Relaxed structures: bilayer CoCl2

The layers stand free in vacuum.

One layer alone (2 Cl and 1 Co atoms), relaxed in r2SCAN+rVV10:
3
Lattice="3.5247 0 0 -1.7623 3.0525 0 0 0 22.68" pbc="T T F"
Cl 0 0 12.89
Co 1.762 1.017 14.216
Cl 0 2.035 15.542
